Relaxed point defects in CuBaSF (P4/nmm)

Each is one defect in a periodic cell, named by the atoms that it adds and removes. Nearby atoms may have rearranged, and its site needn't be the most stable one. Unless it was free, the lattice is the bulk crystal's, which may come from another functional.

F in place of one Cu atom (Ba16Cu15F17S16, charge -2), loosely relaxed in r2SCAN+rVV10:
64
Lattice="-8.1391 -8.1391 0 8.1391 -8.1391 0 0 -8.1391 9.016" pbc="T T T"
Cu -3.04 -9.128 0.027
Cu -3.042 -5.135 0.037
Cu 1.01 -13.348 0.061
Cu -7.117 -8.981 0.093
S 3.041 -12.752 1.026
S -5.099 -9.641 1.014
S -1.056 -13.221 1.281
S -0.986 -9.166 1.283
S 7.085 -9.166 1.279
S -0.985 -5.085 1.286
S 3.047 -9.005 1.359
S 3.045 -5.246 1.363
F -5.129 -7.13 1.718
Ba -7.099 -11.213 2.837
Ba -3.091 -11.216 2.839
Ba 1.039 -11.174 2.843
Ba 5.052 -11.17 2.839
Ba -3.036 -7.128 2.799
Ba -3.074 -15.266 2.945
Ba 0.95 -15.256 2.871
Ba 1.013 -7.123 2.95
F 5.09 -13.222 4.441
F -1.03 -11.194 4.45
F 7.112 -11.194 4.446
F -3.047 -9.167 4.448
F 0.99 -17.319 4.465
F 3.043 -15.264 4.522
F -7.083 -13.212 4.543
F -3.114 -13.217 4.54
F 0.986 -13.205 4.469
F -5.094 -11.246 4.526
F 3.047 -11.142 4.528
F 1.056 -9.172 4.547
F 5.026 -9.175 4.544
F -1.011 -7.125 4.533
F -5.096 -15.267 4.618
F -1.076 -15.267 4.562
Ba -1.05 -17.318 6.121
Ba 3.045 -17.303 6.057
Ba -1.053 -13.215 6.121
Ba 3.044 -13.225 6.056
Ba 7.123 -13.217 6.108
Ba -1.013 -9.168 6.114
Ba -5.096 -13.246 6.309
Ba 3.04 -9.144 6.316
S 1.044 -15.268 7.637
S 5.048 -15.263 7.645
S 0.963 -11.282 7.645
S -3.02 -19.414 7.656
S 0.967 -19.254 7.651
S -7.23 -15.257 7.696
S -2.965 -15.265 7.745
S -3.02 -11.119 7.657
Cu -1.017 -19.338 8.975
Cu 3.049 -18.927 8.961
Cu 1.032 -17.247 8.977
Cu 5.072 -17.238 8.979
Cu -0.935 -15.266 8.971
Cu 3.042 -15.261 8.962
Cu 7.053 -15.257 8.993
Cu 1.024 -13.289 8.974
Cu 5.061 -13.284 8.981
Cu 3.022 -11.608 8.955
Cu -1.014 -11.191 8.975

F in place of one Cu atom (Ba16Cu15F17S16, charge -1, atomic moments summing to 0.9 μB), loosely relaxed in r2SCAN+rVV10:
64
Lattice="-8.1391 -8.1391 0 8.1391 -8.1391 0 0 -8.1391 9.016" pbc="T T T"
Cu -7.12 -9.152 0.006
Cu -3.068 -9.157 0.004
S 3.044 -12.767 1.078
S -5.092 -9.623 1.076
S -1.055 -13.219 1.284
S -0.993 -9.171 1.285
S 7.085 -9.17 1.284
S 3.045 -9.029 1.329
S 3.045 -5.222 1.324
S -0.995 -5.078 1.285
F -5.104 -7.125 1.576
Ba 0.983 -15.264 2.802
Ba -3.044 -7.127 2.782
Ba -3.047 -15.263 2.942
Ba -7.125 -11.226 2.874
Ba -3.066 -11.221 2.872
Ba 1.012 -11.162 2.876
Ba 5.074 -11.167 2.873
Ba 0.993 -7.124 2.944
F 5.092 -13.229 4.448
F -3.046 -9.161 4.449
F 0.99 -17.304 4.457
F -1.042 -15.265 4.539
F 3.044 -15.265 4.475
F 0.989 -13.223 4.457
F -5.095 -11.258 4.531
F -1.029 -11.197 4.489
F 7.112 -11.193 4.489
F 3.045 -11.132 4.532
F -1.021 -7.124 4.529
F -5.095 -15.265 4.59
F -7.09 -13.23 4.555
F -3.104 -13.23 4.552
F 1.048 -9.156 4.557
F 5.036 -9.159 4.555
Ba 3.045 -17.303 6.039
Ba 3.043 -13.227 6.04
Ba -1.043 -17.299 6.129
Ba -1.044 -13.229 6.126
Ba 7.122 -13.228 6.122
Ba -1.02 -9.161 6.123
Ba -5.097 -13.26 6.295
Ba 3.043 -9.127 6.299
S 1.054 -15.264 7.645
S 5.034 -15.263 7.65
S -3.036 -19.395 7.675
S 0.982 -19.267 7.671
S 0.981 -11.259 7.668
S -3.036 -11.128 7.674
S -7.232 -15.263 7.766
S -2.956 -15.261 7.773
Cu 1.016 -21.367 9.014
Cu -1.022 -19.335 8.992
Cu 3.045 -18.968 8.966
Cu 1.011 -17.239 8.98
Cu 5.079 -17.237 8.98
Cu -0.924 -15.265 8.979
Cu 3.042 -15.267 8.991
Cu 7.028 -15.263 8.983
Cu 1.006 -13.285 8.978
Cu 5.079 -13.285 8.978
Cu -3.071 -13.222 9.014
Cu 3.036 -11.56 8.962
Cu -1.022 -11.197 8.992

S in place of one Ba atom (Ba15Cu16F16S17, charge -2), relaxed in r2SCAN+rVV10:
64
Lattice="-8.1391 -8.1391 0 8.1391 -8.1391 0 0 -8.1391 9.016" pbc="T T T"
Cu 3.127 -11.083 0.014
Cu 0.96 -9.157 0.042
Cu 4.631 -8.913 0.025
Cu -1.032 -7.172 0.035
Cu 1.08 -5.171 0.019
Cu -2.97 -5.034 0.024
Cu -0.2 -14.723 0.528
Cu -6.597 -8.319 0.557
S 6.684 -9.579 0.699
S -1.22 -12.962 1.25
S -4.828 -9.345 1.253
S 3.107 -13.179 1.385
S 2.894 -9.2 1.426
S -1.001 -9.131 1.41
S -1.054 -5.234 1.416
S 3.002 -5.123 1.435
S -0.259 -16.518 1.949
Ba -2.959 -15.251 2.842
Ba -7.117 -11.084 2.834
Ba 0.966 -11.309 2.944
Ba 5.059 -11.21 2.891
Ba -3.023 -11.144 2.933
Ba -3.172 -7.179 2.947
Ba 0.975 -7.165 2.987
F -5.055 -15.296 4.521
F -7.163 -13.187 4.516
F -3.052 -13.219 4.464
F 0.978 -13.221 4.547
F 5.103 -13.232 4.518
F -5.09 -11.184 4.463
F 3.042 -11.175 4.517
F 7.103 -11.235 4.47
F 5.035 -9.172 4.472
F 1.021 -17.451 4.636
F -1.18 -15.256 4.634
F 3.061 -15.3 4.56
F -1.036 -11.14 4.622
F -3.004 -9.17 4.633
F 0.976 -9.194 4.627
F -1.055 -7.157 4.631
Ba -1.027 -17.296 6.049
Ba -5.067 -13.197 6.039
Ba 3.007 -17.274 6.108
Ba -0.993 -13.273 6.097
Ba 2.993 -13.274 6.054
Ba 7.09 -13.215 6.213
Ba 3.05 -9.185 6.206
Ba -1.032 -9.168 6.368
S -3.063 -19.329 7.638
S 0.981 -19.279 7.694
S -3.012 -15.287 7.679
S 0.964 -15.311 7.75
S -7.031 -15.16 7.703
S 4.955 -15.195 7.714
S -3.119 -11.273 7.674
S 1.07 -11.326 7.715
Cu 1.403 -21.126 8.902
Cu -4.873 -14.881 8.879
Cu -1.03 -19.144 8.99
Cu -2.887 -17.276 8.991
Cu 2.954 -15.129 8.994
Cu 4.93 -13.189 9.003
Cu -0.846 -11.631 8.987
Cu 3.067 -11.328 8.997

S in place of one Ba atom (Ba15Cu16F16S17, charge -4), loosely relaxed in r2SCAN+rVV10:
64
Lattice="-8.1391 -8.1391 0 8.1391 -8.1391 0 0 -8.1391 9.016" pbc="T T T"
Cu -0.002 -14.487 0.338
S -1.41 -12.863 0.88
S 3.427 -12.933 1.091
S 6.993 -9.488 1.062
Cu -7.204 -8.437 1.086
S -5.073 -9.346 1.243
S -1.071 -9.067 1.334
S 3.008 -9.106 1.382
S -0.952 -5.191 1.383
S 2.938 -5.124 1.386
Cu 2.031 -14.362 1.705
Ba -2.779 -15.235 2.727
S 0.35 -15.069 2.708
Ba 0.937 -11.453 2.733
Ba -3.104 -11.171 2.829
Ba 5.135 -11.208 2.849
Ba -7.174 -11.13 2.884
Ba -3.143 -7.129 2.853
Ba 0.996 -7.14 2.957
F 3.028 -11.224 4.341
F -5.02 -15.247 4.45
F -3.125 -13.187 4.415
F -1.079 -11.146 4.435
F 0.928 -9.28 4.423
F 5.045 -9.181 4.404
F 3.132 -15.271 4.527
F 5.137 -13.243 4.506
F -5.108 -11.228 4.483
F -3.026 -9.162 4.496
F 0.951 -17.476 4.646
F -7.168 -13.216 4.562
F 7.092 -11.28 4.564
F -1.07 -7.134 4.573
F 0.968 -12.961 4.723
F -1.498 -15.275 4.894
Ba 3.009 -17.272 6.041
Ba 3.015 -13.254 6.034
Ba 2.987 -9.213 5.991
Ba -1.063 -17.328 6.114
Ba -1.075 -13.185 6.07
Ba -5.104 -13.233 6.178
Ba -1.033 -9.182 6.248
Ba 7.091 -13.248 6.317
S -3.213 -19.273 7.515
S -7.077 -15.281 7.537
S 1.01 -11.306 7.645
S -3.087 -11.206 7.597
S 1.032 -19.218 7.666
S -3.113 -15.293 7.731
S 0.941 -15.261 7.675
S 4.917 -15.287 7.676
Cu -5.167 -15.672 8.805
Cu 3.018 -19.097 8.92
Cu -3.033 -17.387 8.924
Cu -2.77 -13.286 8.934
Cu 4.713 -13.246 8.917
Cu 2.977 -11.297 8.925
Cu -0.884 -19.008 8.968
Cu 4.959 -17.267 8.971
Cu 1.074 -17.231 8.993
Cu -1.023 -15.265 8.99
Cu 2.944 -15.255 9
Cu 1.028 -13.258 8.987
Cu -0.946 -11.457 8.957

S in place of one Ba atom (Ba15Cu16F16S17, charge -3, atomic moments summing to 0.8 μB), loosely relaxed in r2SCAN+rVV10:
64
Lattice="-8.1391 -8.1391 0 8.1391 -8.1391 0 0 -8.1391 9.016" pbc="T T T"
Cu -0.049 -14.455 0.341
Cu -7.202 -8.446 0.903
S -1.389 -12.869 0.986
S 6.995 -9.508 1.039
S 3.415 -12.958 1.094
S -5.078 -9.305 1.248
S -1.062 -9.094 1.341
S 2.998 -9.11 1.365
S -0.948 -5.201 1.374
S 2.954 -5.114 1.39
Cu 2.048 -14.397 1.739
S 0.258 -15.08 2.537
Ba -2.887 -15.256 2.769
Ba 0.956 -11.388 2.76
Ba 5.139 -11.206 2.843
Ba -3.113 -11.164 2.879
Ba -7.185 -11.124 2.879
Ba -3.101 -7.127 2.881
Ba 1.003 -7.145 2.96
F -3.134 -13.195 4.433
F 3.039 -11.224 4.368
F -1.068 -11.143 4.445
F 5.038 -9.194 4.425
F -5.038 -15.265 4.49
F 3.088 -15.259 4.47
F 5.136 -13.236 4.508
F -5.133 -11.21 4.501
F 0.949 -9.266 4.46
F -3.034 -9.152 4.527
F 0.945 -17.381 4.566
F -7.162 -13.217 4.556
F 7.096 -11.267 4.552
F -1.049 -7.146 4.589
F 0.974 -13.028 4.658
F -1.434 -15.273 4.83
Ba 2.983 -17.246 6.041
Ba 3.011 -13.267 6.03
Ba 3.002 -9.231 6.034
Ba -1.049 -17.322 6.097
Ba -1.061 -13.188 6.059
Ba -5.106 -13.223 6.184
Ba 7.094 -13.243 6.271
Ba -1.034 -9.197 6.266
S -3.156 -19.302 7.598
S -7.081 -15.3 7.604
S 1.033 -11.319 7.643
S -3.098 -11.212 7.605
S 1.008 -19.222 7.673
S -3.079 -15.296 7.703
S 0.947 -15.263 7.678
S 4.926 -15.275 7.681
Cu -5.08 -15.607 8.818
Cu 3.004 -19.103 8.91
Cu -0.964 -19.046 8.933
Cu -2.774 -13.284 8.927
Cu 4.756 -13.245 8.929
Cu -3.026 -17.346 8.955
Cu 4.957 -17.267 8.97
Cu 1.028 -17.238 8.987
Cu -1.011 -15.28 9.007
Cu 2.945 -15.251 8.994
Cu 1.039 -13.27 8.989
Cu -0.932 -11.48 8.953
Cu 2.974 -11.291 8.954

Ba in place of one F atom (Ba17Cu16F15S16, charge +1), loosely relaxed in r2SCAN+rVV10:
64
Lattice="-8.1391 -8.1391 0 8.1391 -8.1391 0 0 -8.1391 9.016" pbc="T T T"
Cu -3.002 -13.259 0.016
Cu 1.025 -9.146 0.041
Cu 5.136 -9.116 0.021
Cu 3.042 -7.117 0.034
Cu 1.025 -5.086 0.042
Cu -1.066 -3 0
Cu 3.021 -11.371 0.118
Cu -5.115 -11.003 0.118
S 3.079 -9.205 1.207
S 3.079 -5.031 1.205
S -1.076 -13.196 1.268
S -0.915 -9.253 1.263
S 7.065 -9.177 1.269
S -0.917 -4.983 1.263
S 3.072 -13.291 1.396
S -5.067 -9.083 1.396
Ba 0.69 -15.257 2.439
Ba -2.678 -7.118 2.366
Ba -3.085 -15.257 2.87
Ba -3.067 -11.16 2.908
Ba 1.049 -11.228 2.909
Ba 5.073 -11.212 2.91
Ba -7.091 -11.144 2.908
Ba 1.063 -7.117 2.854
F -0.999 -15.257 4.443
F -1.035 -7.117 4.415
F -1.005 -19.309 4.508
F -3.049 -17.286 4.513
F 1.235 -17.065 4.513
Ba 3.125 -15.257 4.473
F 1.238 -13.447 4.511
F 4.907 -13.405 4.488
F -7.119 -13.223 4.504
F -3.05 -13.225 4.511
F -1.005 -11.202 4.505
F 1.02 -9.149 4.506
F -3.232 -8.969 4.488
F 3.054 -7.117 4.502
F -5.084 -11.172 4.574
F 3.056 -11.2 4.577
Ba -0.982 -17.263 6.114
Ba -5.089 -13.259 6.145
Ba -0.982 -13.249 6.111
Ba 7.083 -13.245 6.082
Ba -1.057 -9.129 6.081
Ba 3.051 -9.112 6.148
Ba 3.023 -17.623 6.579
Ba 3.025 -12.886 6.58
S 1.073 -15.257 7.643
S 5.004 -15.257 7.603
S 0.944 -19.405 7.737
S -3.016 -19.261 7.721
S -3.016 -11.252 7.723
S 0.943 -11.111 7.736
S -7.191 -15.258 7.793
S -3.017 -15.257 7.838
Cu -0.834 -15.253 8.899
Cu 6.909 -15.258 8.909
Cu 1.057 -21.339 8.967
Cu -1.065 -19.374 9.012
Cu -3.05 -17.354 8.977
Cu -5.14 -15.253 8.986
Cu -3.055 -13.161 8.974
Cu 1.058 -9.178 8.968

Ba in place of one F atom (Ba17Cu16F15S16, charge +3), loosely relaxed in r2SCAN+rVV10:
64
Lattice="-8.1391 -8.1391 0 8.1391 -8.1391 0 0 -8.1391 9.016" pbc="T T T"
Cu -1.032 -11.2 0.007
Cu 0.993 -9.095 0.049
Cu 5.078 -9.085 0.05
Cu -5.112 -7.121 0.003
Cu 3.047 -7.123 0.015
Cu 5.079 -5.157 0.043
Cu 0.994 -5.146 0.048
Cu -1.032 -3.047 0.005
Cu 3.048 -11.45 0.127
Cu -5.093 -10.928 0.12
S 3.033 -9.223 1.213
S 3.035 -5.019 1.209
S -1.124 -13.191 1.255
S -0.943 -9.207 1.255
S 7.017 -9.195 1.256
S -0.941 -5.039 1.255
S 3.036 -13.357 1.479
S -5.103 -9.025 1.48
Ba -2.639 -7.123 2.444
Ba 0.577 -15.262 2.483
Ba -3.138 -15.261 2.896
Ba -7.114 -11.16 2.934
Ba -3.088 -11.169 2.934
Ba 1.023 -11.223 2.935
Ba 5.052 -11.215 2.937
Ba 1.069 -7.122 2.897
F -1.036 -7.123 4.449
F 1.221 -17.069 4.527
F -1.044 -15.262 4.464
Ba 3.063 -15.261 4.509
F 1.221 -13.452 4.524
F 4.857 -13.434 4.514
F -3.073 -13.228 4.523
F -1.031 -11.197 4.516
F 7.109 -11.185 4.516
F 1.003 -9.156 4.519
F 5.067 -9.153 4.524
F -3.281 -8.95 4.515
F 3.034 -7.121 4.521
F 1.002 -5.086 4.517
F -5.103 -11.195 4.582
F 3.035 -11.187 4.583
Ba -1.008 -17.278 6.106
Ba -5.106 -13.294 6.145
Ba -1.009 -13.244 6.104
Ba 7.075 -13.244 6.097
Ba -1.063 -9.14 6.099
Ba 3.034 -9.087 6.145
Ba 3.025 -17.723 6.577
Ba 3.023 -12.797 6.577
S 4.934 -15.261 7.549
S 1.129 -15.261 7.563
S 0.957 -19.424 7.786
S -3.028 -19.245 7.782
S -7.211 -15.261 7.821
S -3.005 -15.26 7.836
S -3.029 -11.275 7.784
S 0.957 -11.097 7.781
Cu -0.777 -15.263 8.902
Cu 6.858 -15.265 8.882
Cu 1.067 -21.362 9.007
Cu -7.069 -17.299 9.005
Cu -3.103 -17.314 8.997
Cu -3.1 -13.206 9

Ba in place of one F atom (Ba17Cu16F15S16, charge -1), loosely relaxed in r2SCAN+rVV10:
64
Lattice="-8.1391 -8.1391 0 8.1391 -8.1391 0 0 -8.1391 9.016" pbc="T T T"
Cu -2.956 -13.195 0.013
Cu 3.055 -11.262 0.038
Cu -5.08 -11.117 0.036
Cu -0.949 -11.136 0.022
Cu 5.191 -9.187 0.007
Cu -3.095 -9.077 0.032
Cu -3.095 -5.17 0.032
Cu -0.946 -3.113 0.02
Cu -1.434 -7.126 0.186
S -0.983 -13.176 1.232
S 3.122 -9.184 1.215
S 7.161 -9.207 1.229
S 3.122 -5.061 1.217
S 3.062 -13.23 1.319
S -5.073 -9.151 1.322
S -1.092 -9.205 1.376
S -1.093 -5.041 1.374
Ba 0.921 -15.26 2.483
Ba 0.997 -7.121 2.732
Ba -3.042 -15.262 2.818
Ba -7.119 -11.24 2.875
Ba -3.04 -11.201 2.875
Ba 5.1 -11.18 2.869
Ba 1.02 -11.142 2.877
Ba -3.137 -7.122 3.014
F 0.856 -17.291 4.259
F 0.852 -13.227 4.259
F -1.031 -15.262 4.443
F 3.048 -7.121 4.413
F -1.012 -19.339 4.528
F -3.047 -13.241 4.485
F 5.158 -13.171 4.517
F -5.09 -11.184 4.491
F -1.012 -11.18 4.532
F 3.052 -11.198 4.489
F -2.98 -9.208 4.521
F 1.03 -9.108 4.462
F 5.092 -9.143 4.483
F -0.983 -7.122 4.496
F 1.028 -5.133 4.462
Ba 1.407 -15.257 5.599
Ba -5.092 -13.245 6.102
Ba 3.048 -9.137 6.1
Ba -1.104 -17.367 6.213
Ba 7.175 -13.25 6.16
Ba -1.104 -13.153 6.215
Ba -0.961 -9.131 6.163
Ba 3.389 -17.49 6.372
Ba 3.386 -13.035 6.368
S 1.036 -19.344 7.617
S -3.111 -15.261 7.605
S 1.038 -11.178 7.621
S 5.212 -15.259 7.72
S -2.988 -19.222 7.772
S -7.043 -15.26 7.776
S -2.988 -11.3 7.773
S 0.716 -15.264 8.386
Cu 3.108 -15.268 8.773
Cu 7.164 -15.26 8.914
Cu 1.089 -21.253 8.961
Cu 1.04 -17.503 8.985
Cu -4.978 -15.26 9.002
Cu 1.052 -13.03 8.981
Cu 1.106 -9.264 8.961

Ba in place of one F atom (Ba17Cu16F15S16, charge +2, atomic moments summing to 0.5 μB), loosely relaxed in r2SCAN+rVV10:
64
Lattice="-8.1391 -8.1391 0 8.1391 -8.1391 0 0 -8.1391 9.016" pbc="T T T"
Cu -3.012 -13.258 0.027
Cu 1.012 -9.125 0.043
Cu 5.13 -9.119 0.027
Cu 3.048 -7.12 0.016
Cu 1.013 -5.102 0.041
Cu 3.03 -11.39 0.108
Cu -5.11 -10.986 0.11
S 3.069 -9.212 1.204
S 3.067 -5.028 1.204
S -1.079 -13.186 1.264
S -0.925 -9.229 1.262
S 7.062 -9.188 1.263
S -0.925 -5.006 1.262
S 3.068 -13.303 1.407
S -5.071 -9.071 1.406
Ba -2.67 -7.117 2.391
Ba 0.673 -15.256 2.457
Ba -3.097 -15.257 2.874
Ba -3.071 -11.161 2.921
Ba 1.047 -11.223 2.921
Ba 5.069 -11.212 2.924
Ba -7.092 -11.148 2.922
Ba 1.072 -7.118 2.872
F -1.008 -15.257 4.438
F -1.032 -7.117 4.415
F -1.009 -19.315 4.506
F -3.051 -17.284 4.51
F 1.232 -17.072 4.512
F -5.083 -15.256 4.503
Ba 3.093 -15.255 4.477
F 1.233 -13.438 4.509
F 4.893 -13.414 4.495
F -7.116 -13.224 4.504
F -3.052 -13.227 4.508
F -1.01 -11.196 4.503
F 1.024 -9.148 4.505
F -3.246 -8.959 4.495
F -5.084 -11.18 4.577
F 3.055 -11.192 4.579
Ba -0.985 -17.266 6.097
Ba -5.086 -13.27 6.137
Ba -0.985 -13.247 6.094
Ba 7.088 -13.245 6.076
Ba -1.051 -9.128 6.075
Ba 3.054 -9.1 6.14
Ba 3.037 -17.656 6.571
Ba 3.037 -12.859 6.569
S 1.099 -15.258 7.609
S 4.996 -15.258 7.593
S 0.956 -19.403 7.743
S -3.011 -19.258 7.731
S -3.01 -11.256 7.729
S 0.957 -11.11 7.74
S -7.188 -15.257 7.795
S -2.997 -15.257 7.832
Cu -0.802 -15.251 8.892
Cu 6.903 -15.256 8.898
Cu 1.06 -21.341 8.977
Cu -1.047 -19.354 9.006
Cu -3.062 -17.345 8.979
Cu -5.126 -15.254 8.991
Cu -3.066 -13.169 8.977
Cu -1.047 -11.161 9.005
Cu 1.059 -9.174 8.977

Ba in place of one F atom (Ba17Cu16F15S16, charge -2, atomic moments summing to 0.4 μB), loosely relaxed in r2SCAN+rVV10:
64
Lattice="-8.1391 -8.1391 0 8.1391 -8.1391 0 0 -8.1391 9.016" pbc="T T T"
Cu -5.071 -11.186 0.002
Cu -0.936 -11.188 0.042
Cu 3.067 -11.197 0.003
Cu -5.026 -7.123 0.04
Cu 5.129 -5.198 0.009
Cu -0.946 -3.049 0.043
Cu -3.212 -9.182 0.1
Cu -3.214 -5.063 0.101
Cu -1.78 -7.121 0.267
S -1.001 -13.237 1.264
S 2.974 -13.216 1.345
S -5.165 -9.166 1.345
S 3.174 -9.179 1.323
S 7.136 -9.145 1.267
S 3.17 -5.066 1.324
S -1.26 -9.295 1.406
S -1.26 -4.949 1.402
Ba 0.949 -15.261 2.613
Ba 0.922 -7.121 2.641
Ba -7.163 -11.234 2.807
Ba 0.976 -11.149 2.807
Ba -3.051 -15.261 2.896
Ba -3.024 -11.291 2.872
Ba 5.114 -11.096 2.874
Ba -3.153 -7.122 3.023
F 1.029 -17.311 4.378
F 1.036 -13.211 4.374
F 5.254 -13.133 4.439
F -5.109 -11.291 4.399
F 3.027 -11.092 4.399
F -2.885 -9.252 4.436
F 1.008 -9.113 4.395
F 2.984 -7.123 4.408
F 1.007 -5.13 4.397
F -1 -15.261 4.511
F -0.98 -7.121 4.506
F -0.982 -19.249 4.567
F -3.033 -17.252 4.587
F -3.033 -13.272 4.588
F -0.981 -11.275 4.568
Ba 1.353 -15.256 5.861
Ba 3.398 -17.564 6.127
Ba -5.153 -13.256 6.102
Ba 7.233 -13.212 6.131
Ba 3.398 -12.954 6.133
Ba -0.905 -9.17 6.128
Ba 2.984 -9.127 6.103
Ba -1.116 -17.348 6.348
Ba -1.113 -13.173 6.353
S -3.261 -15.261 7.572
S 5.4 -15.263 7.59
S 1.057 -19.263 7.723
S -7.047 -15.257 7.744
S 1.055 -11.252 7.726
S -3.006 -19.303 7.781
S -3.009 -11.221 7.776
Cu 3.316 -15.264 8.445
S 0.26 -15.264 8.524
Cu 1.61 -17.073 8.684
Cu 1.608 -13.446 8.681
Cu -0.908 -23.404 8.977
Cu 1.031 -21.289 8.951
Cu 5.132 -17.2 9.012
Cu 1.03 -9.228 8.952

Ba in place of one S atom (Ba17Cu16F16S15, charge +2), loosely relaxed in r2SCAN+rVV10:
64
Lattice="-8.1391 -8.1391 0 8.1391 -8.1391 0 0 -8.1391 9.016" pbc="T T T"
Cu 1.013 -13.132 0.023
Cu -4.98 -7.123 0.03
Cu 7.029 -7.122 0.028
Cu 2.943 -3.005 0.05
Cu 1.014 -1.113 0.02
Cu -0.912 -11.242 0.054
Cu 2.94 -11.241 0.054
Cu -3.095 -9.031 0.068
Cu 5.136 -9.033 0.065
Cu -3.098 -5.211 0.064
Cu 5.14 -5.206 0.059
Cu -0.913 -3.004 0.051
S -1 -13.243 1.336
S 3.039 -13.246 1.327
S 3.05 -9.15 1.268
S -5.101 -9.141 1.327
S -1.011 -9.15 1.269
S 7.14 -9.143 1.333
S -1.012 -5.092 1.268
S 3.054 -5.09 1.268
Ba 1.019 -15.256 2.719
Ba -3.05 -11.198 2.783
Ba 5.085 -11.195 2.783
Ba -3.066 -15.26 2.926
Ba -7.121 -11.215 2.92
Ba 1.021 -11.181 2.922
Ba -3.03 -7.12 2.927
Ba 1.018 -7.12 2.889
F -5.098 -15.262 4.539
F -7.122 -13.237 4.541
F -3.118 -13.195 4.481
F 5.149 -13.192 4.48
F -5.055 -11.254 4.482
F 7.091 -11.26 4.477
F -1.046 -11.125 4.477
F 3.086 -11.13 4.482
F -2.992 -9.193 4.477
F 5.021 -9.189 4.481
F 1.018 -9.147 4.539
F -1.006 -7.124 4.539
F 1.017 -17.293 4.683
F -1.012 -15.262 4.675
F 3.042 -15.261 4.681
F 1.019 -13.229 4.689
Ba -1.291 -17.573 6.194
Ba 3.316 -17.558 6.198
Ba 1.003 -15.261 6.206
Ba -5.128 -13.27 6.167
Ba 7.162 -13.272 6.167
Ba -1.291 -12.951 6.193
Ba 3.32 -12.959 6.198
Ba -0.978 -9.114 6.168
Ba 3.012 -9.116 6.168
S 1.015 -19.24 7.715
S -2.952 -15.263 7.695
S 4.999 -15.261 7.701
S 1.016 -11.279 7.711
S -7.12 -15.26 7.833
S -3.049 -19.331 7.921
S -3.053 -11.189 7.924
Cu 1.018 -17.016 8.99
Cu -0.739 -15.258 8.992
Cu 2.77 -15.258 8.981
Cu 1.02 -13.499 8.988

Ba in place of one S atom (Ba17Cu16F16S15, charge +4), loosely relaxed in r2SCAN+rVV10:
64
Lattice="-8.1391 -8.1391 0 8.1391 -8.1391 0 0 -8.1391 9.016" pbc="T T T"
Cu 1.015 -13.289 0.013
Cu -7.123 -9.095 0.015
Cu -5.136 -7.122 0.002
Cu 1.02 -9.629 0.129
Cu -1.492 -7.121 0.122
Cu 3.524 -7.121 0.114
Cu 1.021 -4.608 0.113
S -0.966 -9.105 1.079
S 3.004 -9.103 1.079
S -0.96 -5.138 1.076
S 3.001 -5.138 1.076
S -0.956 -13.293 1.381
S 2.991 -13.291 1.379
S -5.147 -9.093 1.378
S 7.183 -9.092 1.383
Ba -3.055 -11.191 2.677
Ba 5.085 -11.192 2.678
Ba 1.024 -7.123 2.71
Ba -2.981 -15.262 2.972
Ba 1.023 -15.263 3.022
Ba 1.021 -11.266 2.966
Ba -7.117 -11.117 2.967
Ba -3.133 -7.123 2.973
F -3.101 -13.167 4.402
F 5.132 -13.166 4.404
F -5.029 -11.236 4.405
F 7.066 -11.236 4.399
F -1.072 -11.147 4.398
F 3.108 -11.148 4.404
F -3.005 -9.216 4.405
F 5.037 -9.216 4.402
F 1.018 -9.139 4.382
F -1 -7.121 4.381
F 3.034 -7.121 4.385
F 1.018 -5.104 4.383
F 1.014 -17.167 5
F -0.893 -15.26 4.992
F 2.93 -15.26 4.985
F 1.015 -13.355 5.002
Ba -5.149 -13.288 6.028
Ba 7.183 -13.285 6.026
Ba -0.956 -9.096 6.026
Ba 2.99 -9.094 6.027
Ba -1.327 -17.601 6.157
Ba 3.352 -17.594 6.161
Ba -1.328 -12.919 6.159
Ba 3.355 -12.925 6.162
Ba 1.013 -15.263 6.924
S 1.016 -19.398 7.588
S -3.121 -15.261 7.578
S 5.158 -15.262 7.577
S 1.016 -11.116 7.581
S -7.122 -15.262 7.695
S -3.049 -19.331 7.947
S -3.054 -11.19 7.948
Cu -0.968 -23.401 9.007
Cu -2.833 -21.474 8.999
Cu -0.909 -19.56 8.99
Cu 2.943 -19.559 8.989
Cu -5.194 -19.101 8.985
Cu -3.267 -17.189 9.005
Cu 5.305 -17.188 9.002
Cu -3.264 -13.333 9.007
Cu -0.911 -10.96 8.986

Ba in place of one S atom (Ba17Cu16F16S15, charge -2, atomic moments summing to 1.2 μB), loosely relaxed in r2SCAN+rVV10:
64
Lattice="-8.1391 -8.1391 0 8.1391 -8.1391 0 0 -8.1391 9.016" pbc="T T T"
Cu 1.026 -13.197 0.01
Cu -7.088 -9.182 0.015
Cu -5.104 -7.127 0.008
Cu 7.076 -7.104 0.012
Cu -0.942 -11.181 0.086
Cu 2.918 -11.183 0.092
Cu -3.026 -9.071 0.076
Cu 5.101 -9.058 0.068
Cu -3.058 -5.189 0.09
Cu 5.096 -5.175 0.083
Cu -0.928 -3.016 0.092
Cu 2.937 -3.041 0.087
S -0.994 -13.229 1.346
S 3.043 -13.228 1.345
S 7.144 -9.133 1.344
S -1.042 -5.045 1.328
S -1.05 -9.195 1.37
S 3.1 -9.192 1.365
S -5.082 -9.14 1.353
S 3.093 -5.028 1.357
Ba 1.023 -15.262 2.746
Ba 1.024 -7.125 2.793
Ba -3.075 -15.255 2.904
Ba -7.124 -11.219 2.905
Ba -3.039 -11.196 2.869
Ba 1.022 -11.159 2.925
Ba 5.092 -11.187 2.855
Ba -3.02 -7.113 2.896
F 1.02 -17.298 4.477
F -1.03 -15.268 4.495
F 3.066 -15.264 4.496
F -3.08 -13.219 4.532
F 1.024 -13.231 4.478
F 5.12 -13.211 4.51
F -5.073 -11.241 4.506
F -1.022 -11.163 4.537
F 3.07 -11.151 4.518
F 7.111 -11.229 4.509
F -3.009 -9.164 4.505
F 5.039 -9.161 4.505
F 1.014 -9.117 4.528
F -0.988 -7.115 4.507
F 3.025 -7.114 4.511
F 1.014 -5.117 4.521
Ba 1.008 -15.259 6.232
Ba -5.114 -13.259 6.212
Ba 7.137 -13.254 6.198
Ba -1.001 -9.116 6.204
Ba 3.026 -9.118 6.205
Ba -1.224 -17.471 6.279
Ba 3.231 -17.479 6.262
Ba -1.205 -13.05 6.339
Ba 3.23 -13.043 6.29
S 0.999 -19.379 7.724
S 5.121 -15.255 7.745
S 1.01 -11.124 7.724
S -7.145 -15.258 7.784
S -3.132 -15.263 7.757
S -3.064 -19.329 7.889
S -3.076 -11.183 7.899
Cu 1.012 -17.085 8.828
Cu 2.809 -15.356 8.814
Cu -0.715 -15.282 8.834
Cu 1.1 -13.551 8.889
